Relaxed structures: I-42d CuGaS2(101) on Pm-3m SrTiO3(110)

2 cells of CuGaS2(101) on 3 of SrTiO3(110), with [010] along [1-10]; the film is strained by +4.0% and −0.2% in the plane and −2.0% along its normal. The learned potential PET-MAD placed the film on the substrate, for up to three pairs of terminations. DFT then relaxed up to 6 Å on each side of the interface, with the rest of the substrate held and the rest of the film rigid, and the same atoms of each slab alone.

The interface (20 Cu, 20 Ga, 63 O, 40 S, 21 Sr and 21 Ti atoms), relaxed in r2SCAN+rVV10:
185
Lattice="0 5.5182 0 -11.7059 0 0 0 0 56" pbc="T T F"
O -9.752 4.438 6.762
O -5.85 4.438 6.762
O -1.948 4.438 6.762
O -11.704 2.602 7.668
O -7.802 2.602 7.668
O -3.9 2.602 7.668
Sr -11.704 0.075 7.844
Sr -7.802 0.075 7.844
Sr -3.901 0.075 7.844
Ti -9.754 3.034 7.791
Ti -5.852 3.034 7.791
Ti -1.95 3.034 7.791
O -9.754 1.203 9.081
O -5.852 1.203 9.081
O -1.95 1.203 9.081
O -9.755 3.964 9.341
O -5.854 3.964 9.341
O -1.952 3.964 9.341
Ti -9.753 0.065 10.568
Ti -5.851 0.065 10.568
Ti -1.949 0.065 10.568
Sr -11.705 2.793 10.615
Sr -7.803 2.793 10.615
Sr -3.901 2.793 10.615
O -7.804 5.502 10.576
O -3.902 5.502 10.576
O 0 5.502 10.576
O -9.755 1.38 11.961
O -5.853 1.38 11.961
O -1.951 1.38 11.961
O -9.755 4.139 11.961
O -5.853 4.139 11.961
O -1.951 4.139 11.961
Sr -7.804 0 13.341
Sr -3.902 0 13.341
Sr 0 0 13.341
Ti -9.755 2.759 13.341
O -7.804 2.759 13.341
Ti -5.853 2.759 13.341
O -3.902 2.759 13.341
Ti -1.951 2.759 13.341
O 0 2.759 13.341
O -9.755 1.38 14.72
O -5.853 1.38 14.72
O -1.951 1.38 14.72
O -9.755 4.139 14.72
O -5.853 4.139 14.72
O -1.951 4.139 14.72
Ti -9.755 0 16.1
O -7.804 0 16.1
Ti -5.853 0 16.1
O -3.902 0 16.1
Ti -1.951 0 16.1
O 0 0 16.1
Sr -7.804 2.759 16.1
Sr -3.902 2.759 16.1
Sr 0 2.759 16.1
O -9.755 1.38 17.479
O -5.853 1.38 17.479
O -1.951 1.38 17.479
O -9.755 4.139 17.479
O -5.853 4.139 17.479
O -1.951 4.139 17.479
Sr -7.804 0 18.859
Sr -3.902 0 18.859
Sr 0 0 18.859
Ti -9.755 2.759 18.859
O -7.804 2.759 18.859
Ti -5.853 2.759 18.859
O -3.902 2.759 18.859
Ti -1.951 2.759 18.859
O 0 2.759 18.859
O -9.737 4.149 20.164
O -5.849 4.156 20.232
O -1.982 4.17 20.153
O -9.731 1.389 20.285
O -5.864 1.414 20.326
O -1.975 1.408 20.28
Ti -5.858 0.015 21.595
Ti -1.919 0.033 21.611
Sr -11.683 2.749 21.582
Sr -7.87 2.749 21.632
Sr -3.857 2.76 21.573
O -7.78 5.46 21.643
O -3.933 5.49 21.624
O -0.009 5.491 21.572
Ti -9.739 0.02 21.659
O -9.808 3.912 22.794
O -1.944 3.921 22.765
O -5.846 4.015 22.979
O -9.75 1.148 23.107
O -1.958 1.156 23.1
O -5.868 1.179 23.231
Sr -11.693 0.094 24.325
Ti -5.816 2.808 24.295
Sr -3.847 5.508 24.265
O -7.877 2.607 24.367
O -3.88 2.637 24.374
O -0.014 2.604 24.403
Ti -9.763 3.029 24.437
Ti -1.913 3.009 24.354
Sr -7.772 0.032 24.516
O -1.882 4.437 25.324
O -9.763 4.535 25.321
O -5.998 3.816 25.798
S -4.218 0.217 27.104
S -9.884 2.291 27.153
Ga -5.804 4.242 27.582
S -7.692 5.448 28.004
S -1.838 2.688 28.052
Ga -11.642 1.586 28.27
Ga -9.339 4.023 28.551
Ga -3.604 1.444 28.812
S -5.412 2.769 29.303
S -11.229 5.215 29.339
Cu -7.173 1.312 29.781
Cu -1.404 4.032 29.874
S -8.898 2.711 30.426
S -3.057 5.491 30.487
Cu -10.658 1.276 30.927
Cu -4.828 4.128 31.056
S -0.715 2.665 31.609
S -6.596 5.486 31.581
Ga -2.476 1.326 32.219
Ga -8.322 4.08 32.175
S -4.239 2.689 32.765
S -10.091 5.448 32.765
Ga -6.008 1.331 33.337
Ga -0.155 4.09 33.337
S -7.763 2.7 33.934
S -1.91 5.459 33.934
Cu -9.538 1.339 34.499
Cu -3.685 4.098 34.499
S -11.287 2.716 35.084
S -5.434 5.475 35.084
Cu -1.332 1.34 35.669
Cu -7.185 4.099 35.669
S -3.106 2.701 36.233
S -8.959 5.46 36.233
Ga -4.863 1.332 36.832
Ga -10.716 4.091 36.832
S -6.633 2.689 37.403
S -0.78 5.448 37.403
Ga -8.403 1.331 37.975
Ga -2.55 4.09 37.975
S -10.158 2.7 38.572
S -4.305 5.459 38.572
Cu -0.226 1.339 39.137
Cu -6.079 4.098 39.137
S -1.976 2.716 39.722
S -7.829 5.475 39.722
Cu -3.726 1.34 40.306
Cu -9.579 4.099 40.306
S -5.501 2.701 40.871
S -11.354 5.46 40.871
Ga -7.257 1.332 41.47
Ga -1.404 4.091 41.47
S -9.027 2.689 42.041
S -3.175 5.448 42.041
Ga -10.797 1.331 42.613
Ga -4.944 4.09 42.613
S -0.846 2.7 43.21
S -6.699 5.459 43.21
Cu -2.621 1.339 43.775
Cu -8.474 4.098 43.775
S -4.37 2.716 44.36
S -10.223 5.475 44.36
Cu -6.097 1.323 44.973
Cu -0.244 4.082 44.973
S -7.87 2.698 45.488
S -2.017 5.457 45.488
Ga -9.609 1.332 46.094
Ga -3.756 4.091 46.094
S -11.408 2.637 46.682
S -5.555 5.396 46.682
Ga -1.444 1.23 47.335
Ga -7.296 3.989 47.335
S -3.295 2.585 47.792
S -9.148 5.344 47.792
Cu -5.397 1.627 48.045
Cu -11.25 4.386 48.045
Cu -7.973 1.362 48.696
Cu -2.12 4.121 48.696
S -0.856 0.213 49.242
S -6.71 2.972 49.242

The strained slab of I-42d CuGaS2(101) alone (20 Cu, 20 Ga and 40 S atoms), relaxed in r2SCAN+rVV10:
80
Lattice="0 5.5182 0 -11.7059 0 0 0 0 35.84" pbc="T T F"
S -10.041 2.693 6.789
S -4.188 5.452 6.79
S -1.893 2.716 7.815
S -7.746 5.475 7.815
Ga -11.626 1.7 7.914
Ga -5.773 4.459 7.914
Ga -3.564 1.314 8.434
Ga -9.417 4.073 8.434
S -5.411 2.613 9.12
S -11.264 5.372 9.12
Cu -7.233 1.283 9.622
Cu -1.38 4.042 9.622
S -8.919 2.726 10.25
S -3.066 5.485 10.25
Cu -10.677 1.324 10.784
Cu -4.824 4.084 10.784
S -0.738 2.7 11.398
S -6.591 5.459 11.398
Ga -2.486 1.327 11.993
Ga -8.339 4.086 11.993
S -4.247 2.695 12.565
S -10.1 5.454 12.565
Ga -6.017 1.337 13.137
Ga -0.164 4.096 13.137
S -7.772 2.705 13.734
S -1.919 5.465 13.734
Cu -9.546 1.345 14.299
Cu -3.693 4.104 14.299
S -11.296 2.722 14.884
S -5.443 5.481 14.884
Cu -1.341 1.346 15.468
Cu -7.194 4.105 15.468
S -3.115 2.707 16.033
S -8.968 5.466 16.033
Ga -4.872 1.338 16.632
Ga -10.725 4.097 16.632
S -6.642 2.695 17.203
S -0.789 5.454 17.203
Ga -8.412 1.337 17.775
Ga -2.559 4.096 17.775
S -10.166 2.705 18.372
S -4.314 5.465 18.372
Cu -0.235 1.345 18.937
Cu -6.088 4.104 18.937
S -1.985 2.722 19.521
S -7.838 5.481 19.521
Cu -3.735 1.346 20.106
Cu -9.588 4.105 20.106
S -5.51 2.707 20.671
S -11.363 5.466 20.671
Ga -7.266 1.338 21.27
Ga -1.413 4.097 21.27
S -9.036 2.695 21.841
S -3.183 5.454 21.841
Ga -10.806 1.337 22.413
Ga -4.953 4.096 22.413
S -0.855 2.705 23.01
S -6.708 5.465 23.01
Cu -2.63 1.345 23.575
Cu -8.483 4.104 23.575
S -4.379 2.722 24.159
S -10.232 5.481 24.159
Cu -6.106 1.329 24.773
Cu -0.253 4.088 24.773
S -7.878 2.704 25.288
S -2.025 5.463 25.288
Ga -9.618 1.337 25.894
Ga -3.765 4.097 25.894
S -11.417 2.642 26.481
S -5.564 5.402 26.481
Ga -1.452 1.236 27.135
Ga -7.305 3.995 27.135
S -3.304 2.591 27.592
S -9.157 5.35 27.592
Cu -5.406 1.633 27.845
Cu -11.259 4.392 27.845
Cu -7.981 1.367 28.495
Cu -2.128 4.127 28.495
S -0.865 0.218 29.042
S -6.718 2.978 29.042

The interface (20 Cu, 20 Ga, 63 O, 40 S, 21 Sr and 21 Ti atoms), relaxed in r2SCAN+rVV10:
185
Lattice="0 5.5182 0 -11.7059 0 0 0 0 56" pbc="T T F"
O -9.752 4.438 6.74
O -5.85 4.438 6.74
O -1.948 4.438 6.74
O -11.704 2.602 7.646
O -7.802 2.602 7.646
O -3.9 2.602 7.646
Sr -11.704 0.075 7.822
Sr -7.802 0.075 7.822
Sr -3.901 0.075 7.822
Ti -9.754 3.034 7.769
Ti -5.852 3.034 7.769
Ti -1.95 3.034 7.769
O -9.754 1.203 9.059
O -5.852 1.203 9.059
O -1.95 1.203 9.059
O -9.755 3.964 9.319
O -5.854 3.964 9.319
O -1.952 3.964 9.319
Ti -9.753 0.065 10.546
Ti -5.851 0.065 10.546
Ti -1.949 0.065 10.546
Sr -11.705 2.793 10.592
Sr -7.803 2.793 10.592
Sr -3.901 2.793 10.592
O -7.804 5.502 10.554
O -3.902 5.502 10.554
O 0 5.502 10.554
O -9.755 1.38 11.939
O -5.853 1.38 11.939
O -1.951 1.38 11.939
O -9.755 4.139 11.939
O -5.853 4.139 11.939
O -1.951 4.139 11.939
Sr -7.804 0 13.318
Sr -3.902 0 13.318
Sr 0 0 13.318
Ti -9.755 2.759 13.318
O -7.804 2.759 13.318
Ti -5.853 2.759 13.318
O -3.902 2.759 13.318
Ti -1.951 2.759 13.318
O 0 2.759 13.318
O -9.755 1.38 14.698
O -5.853 1.38 14.698
O -1.951 1.38 14.698
O -9.755 4.139 14.698
O -5.853 4.139 14.698
O -1.951 4.139 14.698
Ti -9.755 0 16.078
O -7.804 0 16.078
Ti -5.853 0 16.078
O -3.902 0 16.078
Ti -1.951 0 16.078
O 0 0 16.078
Sr -7.804 2.759 16.078
Sr -3.902 2.759 16.078
Sr 0 2.759 16.078
O -9.755 1.38 17.457
O -5.853 1.38 17.457
O -1.951 1.38 17.457
O -9.755 4.139 17.457
O -5.853 4.139 17.457
O -1.951 4.139 17.457
Sr -7.804 0 18.837
Sr -3.902 0 18.837
Sr 0 0 18.837
Ti -9.755 2.759 18.837
O -7.804 2.759 18.837
Ti -5.853 2.759 18.837
O -3.902 2.759 18.837
Ti -1.951 2.759 18.837
O 0 2.759 18.837
O -9.751 4.175 20.128
O -1.957 4.135 20.178
O -5.848 4.176 20.15
O -9.757 1.413 20.282
O -5.837 1.42 20.303
O -1.964 1.381 20.267
Sr -7.818 2.748 21.532
Ti -9.745 0.022 21.601
Ti -5.859 0.027 21.602
Ti -1.955 0.028 21.621
Sr -3.861 2.764 21.571
Sr -0.025 2.754 21.55
O -11.704 5.479 21.591
O -7.795 5.479 21.567
O -3.909 5.454 21.626
O -9.752 3.868 22.725
O -5.89 3.902 22.779
O -1.921 3.942 22.853
O -9.726 1.1 23.132
O -1.962 1.173 23.104
O -5.864 1.111 23.182
Sr -0.003 0.032 24.273
O -3.894 2.609 24.309
Ti -9.767 2.935 24.286
Ti -5.838 2.888 24.254
Sr -3.875 0.028 24.376
O -0.014 2.546 24.377
O -7.805 2.592 24.442
Ti -1.935 2.943 24.398
Sr -7.811 5.514 24.456
O -9.876 4.331 25.296
O -5.75 4.279 25.418
O -1.907 4.407 25.44
S -2.306 1.871 27.051
Cu -6.276 3.452 27.078
Cu -1.504 5.364 27.093
S -8.072 4.788 27.384
Cu -3.773 0.663 28.251
Cu -9.622 3.534 28.318
S -5.72 1.839 28.439
S -11.646 4.515 28.41
Ga -1.661 3.051 28.895
Ga -7.485 0.471 29.1
S -9.304 1.798 29.633
S -3.405 4.47 29.58
Ga -11.089 0.43 30.148
Ga -5.221 3.227 30.209
S -1.112 1.809 30.754
S -6.941 4.586 30.843
Cu -2.87 0.419 31.28
Cu -8.746 3.228 31.333
S -4.597 1.83 31.923
S -10.478 4.61 31.919
Cu -6.351 0.468 32.505
Cu -0.498 3.228 32.505
S -8.126 1.829 33.069
S -2.272 4.588 33.069
Ga -9.882 0.46 33.669
Ga -4.029 3.219 33.669
S -11.652 1.817 34.239
S -5.799 4.576 34.239
Ga -1.716 0.459 34.812
Ga -7.569 3.218 34.812
S -3.471 1.828 35.408
S -9.324 4.587 35.408
Cu -5.245 0.468 35.973
Cu -11.098 3.227 35.973
S -6.995 1.844 36.558
S -1.142 4.603 36.558
Cu -8.746 0.468 37.142
Cu -2.893 3.228 37.142
S -10.52 1.829 37.707
S -4.667 4.588 37.707
Ga -0.571 0.46 38.306
Ga -6.424 3.219 38.306
S -2.341 1.817 38.877
S -8.194 4.576 38.877
Ga -4.111 0.459 39.449
Ga -9.964 3.218 39.449
S -5.866 1.828 40.046
S -0.013 4.587 40.046
Cu -7.64 0.468 40.611
Cu -1.787 3.227 40.611
S -9.39 1.844 41.196
S -3.537 4.603 41.196
Cu -11.14 0.468 41.78
Cu -5.287 3.228 41.78
S -1.209 1.829 42.345
S -7.062 4.588 42.345
Ga -2.965 0.46 42.944
Ga -8.818 3.219 42.944
S -4.735 1.817 43.515
S -10.588 4.576 43.515
Ga -6.505 0.459 44.087
Ga -0.652 3.218 44.087
S -8.254 1.824 44.679
S -2.401 4.583 44.679
Cu -10.028 0.479 45.299
Cu -4.175 3.238 45.299
S -0.088 1.85 45.827
S -5.941 4.609 45.827
Cu -1.771 0.387 46.456
Cu -7.624 3.146 46.456
S -3.588 1.739 46.949
S -9.441 4.498 46.949
Ga -5.433 0.449 47.64
Ga -11.286 3.208 47.64
Ga -9.08 0.833 48.154
Ga -3.227 3.592 48.154
S -7.107 1.843 48.281
S -1.254 4.602 48.281
S -10.669 1.813 49.28
S -4.816 4.572 49.28

The strained slab of I-42d CuGaS2(101) alone (20 Cu, 20 Ga and 40 S atoms), relaxed in r2SCAN+rVV10:
80
Lattice="0 5.5182 0 -11.7059 0 0 0 0 35.84" pbc="T T F"
S -2.284 2.104 6.803
S -8.137 4.863 6.803
Cu -1.006 0.49 7.293
Cu -6.859 3.249 7.293
Cu -3.592 0.751 8.005
Cu -9.445 3.51 8.005
S -5.688 1.732 8.235
S -11.541 4.49 8.235
Ga -7.518 0.358 8.706
Ga -1.665 3.117 8.706
S -9.257 1.769 9.356
S -3.404 4.528 9.356
Ga -11.06 0.46 9.95
Ga -5.207 3.22 9.95
S -1.089 1.832 10.549
S -6.942 4.591 10.549
Cu -2.86 0.45 11.065
Cu -8.712 3.209 11.065
S -4.591 1.846 11.684
S -10.444 4.605 11.684
Cu -6.336 0.472 12.262
Cu -0.483 3.231 12.262
S -8.11 1.833 12.827
S -2.257 4.592 12.827
Ga -9.867 0.464 13.426
Ga -4.014 3.223 13.426
S -11.637 1.821 13.997
S -5.784 4.58 13.997
Ga -1.701 0.463 14.569
Ga -7.554 3.222 14.569
S -3.456 1.831 15.166
S -9.309 4.591 15.166
Cu -5.23 0.471 15.731
Cu -11.083 3.23 15.731
S -6.98 1.848 16.316
S -1.127 4.607 16.316
Cu -8.73 0.472 16.9
Cu -2.877 3.231 16.9
S -10.505 1.833 17.465
S -4.652 4.592 17.465
Ga -0.555 0.464 18.064
Ga -6.408 3.223 18.064
S -2.326 1.821 18.635
S -8.179 4.58 18.635
Ga -4.095 0.463 19.207
Ga -9.948 3.222 19.207
S -5.85 1.831 19.804
S -11.703 4.591 19.804
Cu -7.625 0.471 20.369
Cu -1.772 3.23 20.369
S -9.374 1.848 20.954
S -3.521 4.607 20.954
Cu -11.125 0.472 21.538
Cu -5.272 3.231 21.538
S -1.193 1.833 22.103
S -7.046 4.592 22.103
Ga -2.95 0.464 22.702
Ga -8.803 3.223 22.702
S -4.72 1.821 23.273
S -10.573 4.58 23.273
Ga -6.49 0.463 23.845
Ga -0.637 3.222 23.845
S -8.238 1.828 24.437
S -2.385 4.587 24.437
Cu -10.013 0.482 25.057
Cu -4.16 3.241 25.057
S -0.073 1.854 25.585
S -5.926 4.613 25.585
Cu -1.756 0.391 26.213
Cu -7.609 3.15 26.213
S -3.572 1.742 26.706
S -9.425 4.502 26.706
Ga -5.418 0.453 27.398
Ga -11.271 3.212 27.398
Ga -9.065 0.837 27.911
Ga -3.212 3.596 27.911
S -7.091 1.846 28.038
S -1.238 4.605 28.038
S -10.654 1.817 29.038
S -4.801 4.576 29.038
